Relaxed structures: I-42d ZnSnP2(100) on Amm2 BaTiO3(100)

1 cell of ZnSnP2(100) on 4 of BaTiO3(100), with [010] along [010]; the film is strained by +0.7% and +0.7% in the plane and −0.7% along its normal. The learned potential PET-MAD placed the film on the substrate, for up to three pairs of terminations. DFT then relaxed up to 6 Å on each side of the interface, with the rest of the substrate held and the rest of the film rigid, and the same atoms of each slab alone.

The interface (20 Ba, 60 O, 32 P, 16 Sn, 20 Ti and 16 Zn atoms), relaxed in r2SCAN+rVV10:
164
Lattice="-4.0028 4.0134 0 -8.0479 -8.0268 0 0 0 56" pbc="T T F"
O -9.994 -5.962 7.084
O -5.98 -5.962 7.084
Ba -12.046 -4.016 7.131
Ba -8.033 -4.016 7.131
O -5.97 -1.949 7.084
O -1.956 -1.949 7.084
Ba -8.022 -0.003 7.131
Ba -4.009 -0.003 7.131
O -7.977 -5.98 8.991
O -10.003 -3.945 8.991
O -5.99 -3.945 8.991
Ti -10.067 -2.04 8.976
O -7.966 -1.967 8.991
Ti -6.053 -2.04 8.976
O -3.953 -1.967 8.991
O -5.979 0.068 8.991
O -1.966 0.068 8.991
Ti -6.043 1.973 8.976
O -3.942 2.046 8.991
Ti -2.029 1.973 8.976
O -9.995 -5.965 11.019
O -5.981 -5.965 11.019
Ba -12.045 -4.01 11.027
Ba -8.031 -4.01 11.027
O -5.971 -1.951 11.019
O -1.958 -1.951 11.019
Ba -8.021 0.003 11.027
Ba -4.007 0.003 11.027
Ti -6.077 -6.061 12.989
O -7.961 -5.971 12.989
O -9.995 -3.932 12.989
O -5.982 -3.932 12.989
O -7.95 -1.958 12.989
Ti -6.067 -2.048 12.989
O -3.937 -1.958 12.989
Ti -2.053 -2.048 12.989
O -5.971 0.081 12.989
O -1.958 0.081 12.989
Ti -2.043 1.965 12.989
O -3.927 2.055 12.989
Ba -8.043 -8.021 14.975
O -9.994 -5.965 14.975
O -5.981 -5.965 14.975
Ba -8.032 -4.008 14.975
Ba -4.019 -4.008 14.975
O -5.97 -1.952 14.975
O -1.957 -1.952 14.975
Ba -4.008 0.005 14.975
Ti -6.077 -6.061 16.961
O -7.961 -5.971 16.961
O -9.995 -3.932 16.961
O -5.982 -3.932 16.961
O -7.95 -1.958 16.961
Ti -6.067 -2.048 16.961
O -3.937 -1.958 16.961
Ti -2.053 -2.048 16.961
O -5.971 0.081 16.961
O -1.958 0.081 16.961
Ti -2.043 1.965 16.961
O -3.927 2.055 16.961
Ba -8.043 -8.021 18.947
O -9.994 -5.965 18.947
O -5.981 -5.965 18.947
Ba -8.032 -4.008 18.947
Ba -4.019 -4.008 18.947
O -5.97 -1.952 18.947
O -1.957 -1.952 18.947
Ba -4.008 0.005 18.947
Ti -10.028 -2 20.846
Ti -10.023 -6.011 20.899
O -7.996 -1.978 20.95
Ti -6.03 -1.978 20.886
O -3.98 -1.976 20.939
Ti -2.002 -1.985 20.855
O -6.003 0.037 20.938
O -3.962 2.037 20.949
O -7.986 -5.998 20.953
O -10 -3.961 20.963
O -6.012 -3.985 20.973
O -1.969 0.037 20.954
Ba -12.019 -4.027 22.914
Ba -8.002 -3.994 22.94
Ba -4.041 -3.941 22.884
Ba -4.018 0.026 22.865
O -5.98 2.019 22.948
O -9.963 -5.976 22.979
O -9.974 -2 23.018
O -6 -1.952 22.981
Ti -6.053 -6.012 24.809
Ti -2.113 -1.967 24.763
Ti -2.103 1.793 24.847
O -3.909 -1.923 24.877
Ti -6.112 -1.711 24.854
O -1.902 -0.03 24.905
O -3.891 1.976 24.908
O -7.835 -6.007 24.99
O -7.92 -1.985 24.974
O -5.994 0.096 24.994
O -5.842 -4.06 25.081
O -9.909 -3.968 25.128
P -5.701 -3.444 26.612
P -10.058 -4.515 26.693
Sn -0.304 0.12 27.794
Sn -7.816 -4.051 27.876
Zn -8.019 -0.048 28.063
Zn -2.992 0.099 28.349
P -3.629 -1.997 29.137
P -7.794 -1.95 29.298
P -3.565 2.111 29.28
P -7.706 -6.014 29.422
Zn -9.683 -5.941 30.706
Zn -9.735 -1.963 30.695
Sn -5.681 -1.964 30.678
Sn -5.621 2.024 30.711
P -9.716 -3.959 31.983
P -5.61 -4.057 32.085
P -1.768 0.127 32.088
P -5.69 0.032 32.221
Sn -11.722 -3.983 33.497
Sn -7.711 -3.984 33.493
Zn -7.697 0.029 33.496
Zn -3.684 0.033 33.495
P -3.692 -1.977 34.766
P -7.788 -1.891 34.893
P -3.594 1.952 34.893
P -7.712 -5.988 35.017
Zn -9.72 -5.992 36.292
Zn -9.709 -1.974 36.291
Sn -5.696 -1.976 36.293
Sn -5.689 2.036 36.289
P -9.718 -3.984 37.562
P -5.616 -4.069 37.69
P -1.763 0.116 37.689
P -5.69 0.032 37.813
Sn -11.722 -3.983 39.089
Sn -7.711 -3.984 39.086
Zn -7.697 0.029 39.088
Zn -3.684 0.033 39.087
P -3.692 -1.977 40.359
P -7.788 -1.891 40.485
P -3.594 1.952 40.486
P -7.712 -5.988 40.609
Zn -9.72 -5.992 41.884
Zn -9.709 -1.974 41.883
Sn -5.696 -1.976 41.885
Sn -5.689 2.036 41.882
P -9.718 -3.984 43.155
P -5.616 -4.069 43.282
P -1.763 0.116 43.281
P -5.69 0.032 43.405
Zn -7.67 0 44.63
Sn -11.711 -3.931 44.678
Sn -7.748 -3.93 44.718
Zn -3.683 0.023 44.696
P -3.65 -2.051 45.836
P -3.668 2.03 46.048
P -7.632 -1.847 46.142
P -7.767 -5.958 46.323
Zn -5.645 -5.16 47.071
Zn -1.843 1.431 47.324
Sn -5.482 -2.403 47.535
Sn -5.741 1.837 47.501
P -4.776 -0.219 48.938
P -2.572 -0.144 48.909

The strained slab of I-42d ZnSnP2(100) alone (32 P, 16 Sn and 16 Zn atoms), relaxed in r2SCAN+rVV10:
64
Lattice="-4.0028 4.0134 0 -8.0479 -8.0268 0 0 0 35.84" pbc="T T F"
P -5.767 -4.883 6.714
P -9.843 -3.099 6.673
Sn -7.993 -7.803 8.107
Sn -7.79 -4.053 8.133
Zn -4.211 -4.165 8.309
Zn -2.695 0.075 8.519
P -3.528 -2.044 9.246
P -3.4 2.077 9.46
P -7.586 -1.979 9.565
P -7.673 -5.96 9.798
Sn -5.503 1.938 10.85
Zn -9.587 -1.978 10.904
Sn -5.496 -1.977 10.912
Zn -9.645 -5.988 11.017
P -9.598 -3.967 12.216
P -5.457 -4.078 12.317
P -1.649 0.031 12.298
P -5.555 0.01 12.445
Sn -11.588 -4.005 13.72
Sn -7.577 -4.005 13.717
Zn -7.563 0.007 13.719
Zn -3.549 0.011 13.718
P -3.558 -1.999 14.99
P -7.654 -1.913 15.117
P -3.459 1.93 15.117
P -7.578 -6.01 15.241
Zn -9.585 -6.013 16.515
Zn -9.575 -1.996 16.514
Sn -5.562 -1.998 16.517
Sn -5.554 2.015 16.513
P -9.583 -4.005 17.786
P -5.482 -4.09 17.913
P -1.628 0.094 17.913
P -5.555 0.01 18.037
Sn -11.588 -4.005 19.313
Sn -7.577 -4.005 19.309
Zn -7.563 0.007 19.311
Zn -3.549 0.011 19.31
P -3.558 -1.999 20.582
P -7.654 -1.913 20.709
P -3.459 1.93 20.709
P -7.578 -6.01 20.833
Zn -9.585 -6.013 22.108
Zn -9.575 -1.996 22.106
Sn -5.562 -1.998 22.109
Sn -5.554 2.015 22.105
P -9.583 -4.005 23.378
P -5.482 -4.09 23.505
P -1.628 0.094 23.505
P -5.555 0.01 23.629
Sn -11.577 -3.952 24.902
Sn -7.614 -3.952 24.942
Zn -7.535 -0.022 24.853
Zn -3.549 0.001 24.919
P -3.515 -2.073 26.059
P -3.534 2.008 26.272
P -7.498 -1.869 26.365
P -7.632 -5.98 26.547
Zn -5.51 -5.182 27.295
Zn -1.708 1.409 27.547
Sn -5.606 1.815 27.725
Sn -5.348 -2.425 27.758
P -2.438 -0.166 29.132
P -4.642 -0.241 29.162

The interface (20 Ba, 60 O, 32 P, 16 Sn, 20 Ti and 16 Zn atoms), relaxed in r2SCAN+rVV10:
164
Lattice="-4.0028 4.0134 0 -8.0479 -8.0268 0 0 0 56" pbc="T T F"
O -7.891 -5.929 6.947
O -9.95 -3.867 6.948
O -5.936 -3.867 6.948
O -7.88 -1.916 6.947
O -3.867 -1.916 6.947
O -5.926 0.146 6.948
O -1.912 0.146 6.948
O -3.857 2.097 6.947
Ti -10.095 -2.063 7.068
Ti -6.081 -2.063 7.068
Ti -6.071 1.95 7.068
Ti -2.057 1.95 7.068
O -9.987 -5.959 8.947
Ba -12.042 -4.007 8.865
Ba -8.029 -4.007 8.865
O -9.976 -1.945 8.947
O -5.963 -1.945 8.947
Ba -8.018 0.006 8.865
Ba -4.005 0.006 8.865
O -5.952 2.068 8.947
Ti -6.096 -6.079 10.949
O -7.94 -5.962 10.933
O -9.984 -3.913 10.934
O -5.971 -3.913 10.934
Ti -6.086 -2.066 10.949
Ti -2.073 -2.066 10.949
O -7.929 -1.949 10.933
O -3.916 -1.949 10.933
O -5.96 0.1 10.934
O -1.947 0.1 10.934
Ti -2.062 1.947 10.949
O -3.906 2.064 10.933
Ba -8.043 -8.021 12.914
O -9.994 -5.965 12.914
O -5.981 -5.965 12.914
Ba -8.032 -4.008 12.914
Ba -4.019 -4.008 12.914
O -5.97 -1.952 12.914
O -1.957 -1.952 12.914
Ba -4.008 0.005 12.914
Ti -6.077 -6.061 14.9
O -7.961 -5.971 14.9
O -9.995 -3.932 14.9
O -5.982 -3.932 14.9
O -7.95 -1.958 14.9
Ti -6.067 -2.048 14.9
O -3.937 -1.958 14.9
Ti -2.053 -2.048 14.9
O -5.971 0.081 14.9
O -1.958 0.081 14.9
Ti -2.043 1.965 14.9
O -3.927 2.055 14.9
Ba -8.043 -8.021 16.886
O -9.994 -5.965 16.886
O -5.981 -5.965 16.886
Ba -8.032 -4.008 16.886
Ba -4.019 -4.008 16.886
O -5.97 -1.952 16.886
O -1.957 -1.952 16.886
Ba -4.008 0.005 16.886
Ti -6.077 -6.061 18.872
O -7.961 -5.971 18.872
O -9.995 -3.932 18.872
O -5.982 -3.932 18.872
O -7.95 -1.958 18.872
Ti -6.067 -2.048 18.872
O -3.937 -1.958 18.872
Ti -2.053 -2.048 18.872
O -5.971 0.081 18.872
O -1.958 0.081 18.872
Ti -2.043 1.965 18.872
O -3.927 2.055 18.872
O -9.974 -5.948 20.834
O -5.989 2.029 20.83
O -5.975 -5.959 20.921
Ba -8.049 -4.03 20.873
O -6.012 -1.992 20.907
Ba -7.986 0.038 20.859
Ba -3.974 0.037 20.855
Ba -4.009 4.002 20.858
Ti -10.024 -2.004 22.787
Ti -6.002 -1.988 22.762
O -1.975 0.043 22.826
O -3.971 2.022 22.836
O -7.938 -5.994 22.944
O -10.005 -3.923 22.916
O -4.022 -1.979 22.879
O -5.986 -0.013 22.914
Ti -5.993 2.023 22.892
Ti -2.006 1.992 22.916
O -6 -3.963 22.977
O -7.972 -1.968 22.964
O -1.98 -1.923 24.726
O -10.047 -6.004 24.75
Ba -3.961 -3.933 24.792
Ba -3.95 0.043 24.836
Ba -4.058 3.944 24.817
Ba -8.073 -4.032 24.854
O -9.832 -1.988 25.097
O -5.835 -1.949 25.118
P -6.438 -6.181 26.63
P -6.266 -1.878 26.72
Sn -5.822 0.542 27.933
Sn -5.638 -4.134 28.007
Zn -9.61 -3.67 28.191
Zn -1.729 -0.822 28.617
P -11.678 -4.104 29.287
P -7.724 -3.998 29.44
P -3.777 -0.148 29.377
P -7.676 -0.095 29.573
Sn -7.728 -6.093 30.836
Zn -7.698 -2.071 30.847
Zn -3.748 -2.098 30.818
Sn -3.656 1.89 30.843
P -5.709 -2.072 32.129
P -9.63 -2.162 32.23
P -5.785 2.029 32.215
P -9.724 -6.09 32.365
Zn -9.715 -4.082 33.639
Sn -5.702 -4.079 33.637
Sn -5.693 -0.068 33.641
Zn -1.682 -0.069 33.638
P -11.723 -4.079 34.91
P -7.795 -3.996 35.037
P -3.6 -0.154 35.037
P -7.701 -0.07 35.161
Sn -7.715 -6.088 36.437
Zn -7.707 -2.076 36.435
Zn -3.689 -2.076 36.436
Sn -3.68 1.941 36.433
P -5.697 -2.072 37.706
P -9.626 -2.161 37.834
P -5.772 2.024 37.833
P -9.724 -6.09 37.957
Zn -9.715 -4.082 39.232
Sn -5.702 -4.079 39.23
Sn -5.693 -0.068 39.233
Zn -1.682 -0.069 39.231
P -11.723 -4.079 40.502
P -7.795 -3.996 40.629
P -3.6 -0.154 40.63
P -7.701 -0.07 40.753
Sn -7.715 -6.088 42.029
Zn -7.707 -2.076 42.027
Zn -3.689 -2.076 42.028
Sn -3.68 1.941 42.026
P -5.697 -2.072 43.299
P -9.626 -2.161 43.426
P -5.772 2.024 43.425
P -9.724 -6.09 43.549
Zn -9.686 -4.11 44.774
Sn -5.745 -0.078 44.822
Zn -1.672 -0.069 44.84
Sn -5.756 -4.042 44.862
P -11.649 -4.122 45.98
P -3.679 -0.079 46.192
P -7.84 -4.152 46.286
P -7.731 -0.015 46.467
Zn -8.534 -2.135 47.215
Zn -3.085 -1.906 47.468
Sn -3.481 1.993 47.645
Sn -7.289 -6.303 47.678
P -1.508 -1.181 49.053
P -1.427 1.023 49.082
